Relaxed surfaces of MnO (P63/mmc)

Miller indices refer to the conventional cell with roughly a = 3.1 Å, c = 15.8 Å. A slab's termination, or an adsorbate's site, needn't be the most stable one. Unless it was free, the lattice is the bulk crystal's, which may come from another functional.

A (10-10) slab (24 Mn and 24 O atoms), relaxed in r2SCAN+U with the first 24 atoms held:
48
Lattice="3.1332 0 0 0 15.5174 0 0 0 27.8472" pbc="T T F"
Mn 1.567 2.547 11.662
Mn 1.567 5.212 11.662
O 1.567 9.034 11.662
O 1.567 14.242 11.662
Mn 0 0 12.567
O 0 3.879 12.567
Mn 0 7.759 12.567
O 0 11.638 12.567
O 1.567 1.275 13.471
O 1.567 6.484 13.471
Mn 1.567 10.305 13.471
Mn 1.567 12.971 13.471
Mn 0 2.547 14.376
Mn 0 5.212 14.376
O 0 9.034 14.376
O 0 14.242 14.376
Mn 1.567 0 15.28
O 1.567 3.879 15.28
Mn 1.567 7.759 15.28
O 1.567 11.638 15.28
O 0 1.275 16.185
O 0 6.484 16.185
Mn 0 10.305 16.185
Mn 0 12.971 16.185
O 0 11.639 7.549
Mn 1.567 10.331 8.123
Mn 1.567 12.947 8.122
O 0 8.962 9.011
O 0 14.315 9.01
Mn 1.567 7.77 9.857
Mn 1.567 15.507 9.857
O 1.567 11.638 9.991
Mn 0 12.971 10.75
O 0 1.345 10.803
O 0 6.414 10.803
Mn 0 10.305 10.75
O 1.567 9.103 17.044
O 1.567 14.173 17.044
Mn 1.567 2.546 17.098
Mn 1.567 5.212 17.097
O 0 3.879 17.857
Mn 0 0.011 17.991
Mn 0 7.747 17.991
O 1.567 1.202 18.837
O 1.567 6.555 18.837
Mn 0 2.571 19.725
Mn 0 5.186 19.725
O 1.567 3.879 20.299

A (21-30) slab (66 Mn and 66 O atoms), relaxed in r2SCAN+U:
132
Lattice="8.2897 0 0 0 15.5174 0 0 0 26.587" pbc="T T F"
O 1.059 12.205 6.881
Mn 2.351 13.573 7.321
Mn 2.062 10.689 7.685
Mn 7.81 13.176 7.768
O 3.797 14.816 7.79
O 6.204 12.12 7.996
O 3.595 9.391 8.057
Mn 5.33 0.515 8.269
Mn 5.197 8.177 8.251
O 6.823 6.95 8.449
O 1.517 4.385 8.612
Mn 0.098 5.715 8.556
O 6.946 1.631 8.651
O 0.819 14.505 8.66
Mn 7.256 10.677 8.826
Mn 0.283 2.872 8.918
Mn 4.734 13.193 8.863
O 0.702 9.552 8.966
O 2.937 12.142 9.039
Mn 2.474 0.26 9.224
Mn 2.333 8.188 9.216
O 4.001 6.875 9.459
O 4.094 1.505 9.682
Mn 5.676 5.649 9.692
Mn 4.172 10.592 9.818
O 5.96 14.589 9.814
O 7.272 4.305 9.87
O 5.974 9.383 9.92
Mn 7.783 0.169 9.986
Mn 2.693 5.273 10.049
Mn 5.797 2.764 10.059
Mn 7.667 8.082 10.112
Mn 1.418 13.16 10.229
O 1.086 6.757 10.296
O 1.127 1.52 10.419
O 8.054 11.886 10.364
O 4.41 4.222 10.789
Mn 1.195 10.449 10.925
O 2.918 14.485 10.91
O 2.993 9.262 11.037
Mn 2.915 2.671 11.053
Mn 6.62 13.176 11.222
Mn 4.763 0.147 11.26
Mn 4.674 7.934 11.305
O 5.009 11.795 11.341
O 6.429 6.673 11.484
Mn 8.158 5.326 11.599
O 6.459 1.462 11.698
O 0.006 14.397 11.824
O 1.534 4.009 11.94
Mn 6.546 10.44 11.917
O 8.282 9.104 12.007
Mn 8.25 2.584 12.123
Mn 1.769 7.794 12.231
Mn 1.766 0.092 12.274
Mn 3.618 13.064 12.306
O 1.983 11.662 12.477
Mn 5.177 5.231 12.594
O 3.548 6.603 12.58
O 3.5 1.365 12.675
O 5.347 14.262 12.916
O 6.886 3.989 13.023
Mn 3.591 10.355 13.043
O 5.356 9.091 13.107
Mn 5.324 2.502 13.25
Mn 7.105 0 13.294
Mn 7.105 7.759 13.294
Mn 0.597 13.015 13.337
Mn 2.33 5.162 13.544
O 0.565 6.426 13.48
O 7.325 11.528 13.564
O 0.574 1.255 13.671
O 2.421 14.152 13.912
O 2.373 8.915 14.007
Mn 0.744 10.286 13.993
O 3.938 3.856 14.11
Mn 2.303 2.453 14.281
Mn 4.155 15.426 14.313
Mn 4.153 7.724 14.356
Mn 5.961 12.934 14.464
O 5.929 6.413 14.58
O 4.387 11.509 14.647
Mn 7.665 5.077 14.67
O 5.915 1.12 14.763
O 7.752 14.056 14.889
Mn 6.053 10.192 14.988
O 7.782 8.844 15.103
O 0.912 3.722 15.246
Mn 1.247 7.583 15.282
Mn 1.159 15.371 15.327
Mn 7.591 2.342 15.365
Mn 3.006 12.846 15.534
O 2.928 6.255 15.55
O 3.004 1.032 15.677
Mn 4.726 5.069 15.662
O 1.512 11.295 15.798
O 6.157 3.632 16.223
O 4.794 13.997 16.168
O 4.835 8.76 16.291
Mn 4.503 2.357 16.358
Mn 6.544 7.436 16.475
Mn 3.228 10.245 16.538
Mn 0.124 12.753 16.528
Mn 6.428 15.348 16.601
O 8.237 6.135 16.667
O 6.939 11.213 16.718
O 8.251 0.928 16.773
Mn 1.749 4.925 16.769
Mn 0.246 9.868 16.895
O 1.827 14.012 16.905
O 1.921 8.643 17.128
Mn 3.588 7.33 17.371
Mn 3.447 15.258 17.363
O 2.985 3.376 17.548
O 5.219 5.965 17.621
Mn 1.187 2.325 17.724
Mn 5.639 12.645 17.67
Mn 6.955 4.84 17.761
O 5.102 1.012 17.927
O 7.265 13.887 17.936
Mn 5.824 9.802 18.031
O 4.404 11.133 17.975
O 7.388 8.568 18.138
Mn 0.724 7.341 18.336
Mn 0.591 15.003 18.318
O 2.327 6.127 18.53
O 8.007 3.398 18.591
O 2.125 0.701 18.798
Mn 6.401 2.341 18.819
Mn 3.859 4.829 18.903
Mn 3.571 1.944 19.266
O 4.863 3.312 19.706

A (20-21) slab (48 Mn and 48 O atoms, net moment 1.3 μB), relaxed in r2SCAN+U with the first 51 atoms held:
96
Lattice="3.1332 0 0 1.5666 31.1531 0 0 0 28.4714" pbc="T T F"
O 1.567 8.606 11.418
Mn 1.567 30.68 11.533
O 3.133 21.602 11.647
O 3.133 3.392 11.87
O 1.567 13.794 11.872
Mn 3.133 25.41 11.98
Mn 3.133 7.257 12.208
Mn 1.567 17.602 12.205
Mn 3.133 28.065 12.212
Mn 1.567 20.257 12.437
O 1.567 0.719 12.545
O 3.133 11.121 12.546
O 1.567 24.064 12.77
Mn 3.133 14.986 12.884
O 1.567 5.908 12.998
O 3.133 18.85 13.222
O 1.567 29.253 13.224
Mn 1.567 9.715 13.331
Mn 3.133 1.907 13.557
Mn 1.567 12.37 13.563
Mn 3.133 22.715 13.56
Mn 3.133 4.562 13.789
O 1.567 16.177 13.896
O 3.133 26.58 13.898
O 3.133 8.369 14.122
Mn 3.133 30.444 14.236
O 1.567 21.366 14.35
O 1.567 3.156 14.574
O 3.133 13.558 14.575
Mn 1.567 25.173 14.683
Mn 1.567 7.02 14.912
Mn 3.133 17.365 14.908
Mn 1.567 27.828 14.915
Mn 3.133 20.02 15.14
O 3.133 0.482 15.248
O 1.567 10.885 15.249
O 3.133 23.828 15.473
Mn 1.567 14.749 15.587
O 3.133 5.671 15.701
O 1.567 18.614 15.925
O 3.133 29.016 15.927
Mn 3.133 9.479 16.034
Mn 1.567 1.671 16.26
Mn 3.133 12.133 16.267
Mn 1.567 22.479 16.263
Mn 1.567 4.326 16.492
O 3.133 15.941 16.599
O 1.567 26.343 16.601
O 1.567 8.133 16.825
Mn 1.567 30.208 16.939
O 3.133 21.13 17.053
O 3.133 11.608 7.541
Mn 1.567 10.255 8.002
Mn 1.567 12.856 8.228
O 3.133 8.816 8.756
O 3.133 26.96 8.843
Mn 3.133 31.105 8.933
O 3.133 14.122 9.235
Mn 1.567 25.603 9.339
Mn 1.567 7.566 9.49
Mn 1.567 28.193 9.487
O 3.133 1.033 9.896
O 1.567 11.363 9.98
O 3.133 24.241 10.112
Mn 1.567 15.228 10.189
O 3.133 6.142 10.313
O 3.133 29.58 10.373
Mn 3.133 9.97 10.629
Mn 3.133 12.621 10.849
Mn 1.567 22.963 10.865
Mn 1.567 2.127 10.956
Mn 1.567 4.947 11.107
O 3.133 16.485 11.242
O 1.567 26.854 11.292
O 3.133 2.978 17.123
O 1.567 13.25 17.218
Mn 3.133 24.871 17.366
Mn 3.133 6.745 17.637
Mn 1.567 17.13 17.629
Mn 3.133 27.695 17.622
O 1.567 0.357 17.889
Mn 1.567 19.788 17.858
O 1.567 23.596 18.138
Mn 3.133 14.523 18.29
O 1.567 28.531 18.289
O 1.567 5.496 18.367
O 3.133 18.381 18.488
Mn 3.133 1.453 18.869
Mn 3.133 22.22 18.974
Mn 3.133 4.059 19.105
O 1.567 15.624 19.233
O 1.567 2.689 19.572
O 1.567 20.939 19.712
Mn 3.133 16.911 20.248
Mn 3.133 19.519 20.474
O 1.567 18.153 20.926

A (10-14) slab (90 Mn and 90 O atoms), relaxed in r2SCAN+U with the first 48 atoms held:
180
Lattice="9.3997 0 0 3.1332 18.9366 0 0 0 26.1839" pbc="T T F"
Mn 3.133 2.06 11.587
Mn 6.266 2.06 11.587
Mn 9.4 2.06 11.587
O 1.567 6.747 11.62
O 4.7 6.747 11.62
O 7.833 6.747 11.62
O 3.133 4.139 12.34
O 6.266 4.139 12.34
O 9.4 4.139 12.34
Mn 1.567 8.826 12.373
Mn 4.7 8.826 12.373
Mn 7.833 8.826 12.373
O 1.567 1.487 13.092
O 4.7 1.487 13.092
O 7.833 1.487 13.092
Mn 3.133 6.221 13.092
Mn 6.266 6.221 13.092
Mn 9.4 6.221 13.092
O 4.7 10.955 13.092
O 7.833 10.955 13.092
O 10.966 10.955 13.092
Mn 3.133 12.566 13.069
Mn 6.266 12.566 13.069
Mn 9.4 12.566 13.069
O 4.7 14.126 13.082
O 7.833 14.126 13.082
O 10.966 14.126 13.082
Mn 3.133 15.689 13.092
Mn 6.266 15.689 13.092
Mn 9.4 15.689 13.092
O 4.7 17.253 13.102
O 7.833 17.253 13.102
O 10.966 17.253 13.102
Mn 3.133 18.813 13.115
Mn 6.266 18.813 13.115
Mn 9.4 18.813 13.115
Mn 1.567 3.616 13.811
Mn 4.7 3.616 13.811
Mn 7.833 3.616 13.811
O 3.133 8.303 13.843
O 6.266 8.303 13.843
O 9.4 8.303 13.843
O 1.567 5.695 14.564
O 4.7 5.695 14.564
O 7.833 5.695 14.564
Mn 3.133 10.382 14.597
Mn 6.266 10.382 14.597
Mn 9.4 10.382 14.597
O 4.952 3.978 7.44
Mn 3.166 17.987 7.656
Mn 4.818 5.833 8.042
O 9.281 0.993 8.114
O 3.192 1.185 8.134
Mn 1.436 5.949 8.225
Mn 3.42 3.086 8.47
Mn 3.153 9.408 8.647
Mn 9.383 9.573 8.605
O 4.714 10.927 8.633
O 10.992 10.955 8.623
O 7.847 11.143 8.627
Mn 6.282 12.6 8.644
Mn 9.387 12.622 8.645
O 4.598 17.009 8.605
O 11.059 17.098 8.632
Mn 9.444 2.927 8.713
Mn 6.248 3.328 8.724
O 4.653 7.775 8.658
O 1.528 7.87 8.696
Mn 6.315 9.541 8.65
Mn 3.139 12.464 8.657
O 4.691 13.986 8.668
O 10.956 14.038 8.671
O 7.827 14.166 8.663
Mn 3.136 15.442 8.749
Mn 6.295 15.756 8.664
Mn 9.396 15.768 8.669
O 7.858 8.187 8.819
O 7.848 17.135 8.817
Mn 4.579 0.216 9.125
O 9.477 4.895 9.208
Mn 1.704 0.617 9.331
O 3.035 5.184 9.259
Mn 7.802 0.511 9.487
O 6.236 5.27 9.555
O 7.731 2.634 9.969
Mn 6.335 7.313 10.081
O 1.505 2.585 10.198
O 4.742 2.66 10.168
Mn 3.17 7.272 10.228
Mn 9.305 7.435 10.175
O 9.408 18.895 10.736
Mn 7.872 4.743 10.789
Mn 4.713 11.005 10.834
Mn 7.837 11.034 10.846
Mn 10.967 11.011 10.835
Mn 7.833 14.154 10.838
Mn 1.587 4.63 10.851
Mn 4.708 4.675 10.917
O 3.137 9.377 10.863
O 6.251 9.429 10.911
O 9.422 9.452 10.919
O 3.138 12.53 10.866
O 6.273 12.565 10.877
O 9.399 12.566 10.863
Mn 4.716 14.107 10.86
Mn 10.957 14.096 10.874
O 3.14 15.653 10.907
O 6.233 15.677 10.897
O 9.435 15.681 10.905
Mn 7.831 17.217 10.933
Mn 10.985 17.193 10.891
Mn 4.689 17.264 10.865
O 6.233 18.825 10.861
O 12.494 18.861 10.868
Mn 1.568 1.412 15.333
Mn 7.848 1.437 15.35
O 3.155 3.002 15.262
O 9.379 3.016 15.277
O 6.268 3.056 15.326
Mn 4.685 7.761 15.26
Mn 7.871 7.754 15.267
O 9.364 12.541 15.286
Mn 10.952 14.09 15.331
Mn 4.702 14.154 15.258
Mn 7.85 14.201 15.296
O 3.098 15.679 15.287
O 6.295 15.7 15.279
O 9.406 15.73 15.274
Mn 4.696 17.227 15.341
Mn 7.823 17.288 15.321
Mn 10.986 17.267 15.317
O 3.139 18.811 15.317
O 6.265 18.813 15.315
O 9.408 18.846 15.31
Mn 4.699 1.434 15.351
O 3.098 12.485 15.356
O 6.276 12.49 15.448
Mn 1.536 7.723 15.46
Mn 6.312 5.135 15.946
Mn 3.023 5.036 16.015
O 7.816 9.851 16.033
Mn 9.464 5.173 16.137
O 4.861 9.769 16.142
O 10.937 9.787 16.101
Mn 7.836 11.915 16.649
O 9.317 7.253 16.711
O 6.149 7.151 16.815
O 3.213 7.423 16.911
Mn 11.09 11.813 16.927
Mn 4.594 12.215 17.073
O 1.58 4.271 17.366
O 4.703 14.229 17.371
Mn 9.403 15.95 17.429
Mn 9.444 2.91 17.523
O 4.658 4.531 17.518
O 7.791 4.694 17.54
Mn 6.321 9.192 17.46
Mn 3.195 9.365 17.459
Mn 3.149 15.616 17.515
Mn 6.242 15.628 17.519
O 4.701 17.207 17.519
O 7.836 17.372 17.509
O 10.971 17.377 17.515
Mn 3.153 18.778 17.539
Mn 6.258 18.772 17.537
Mn 9.409 18.918 17.524
O 1.577 1.305 17.553
O 4.72 1.484 17.557
O 7.842 1.516 17.555
Mn 3.113 2.881 17.571
Mn 6.282 3.028 17.553
Mn 9.245 9.418 17.642
O 10.865 14.336 17.572
O 7.917 14.356 17.555
Mn 4.583 6.446 17.958
O 9.286 11.512 18.033
Mn 7.889 6.667 18.133
O 3.248 11.164 18.081
Mn 9.379 13.434 18.537
O 7.708 8.568 18.677
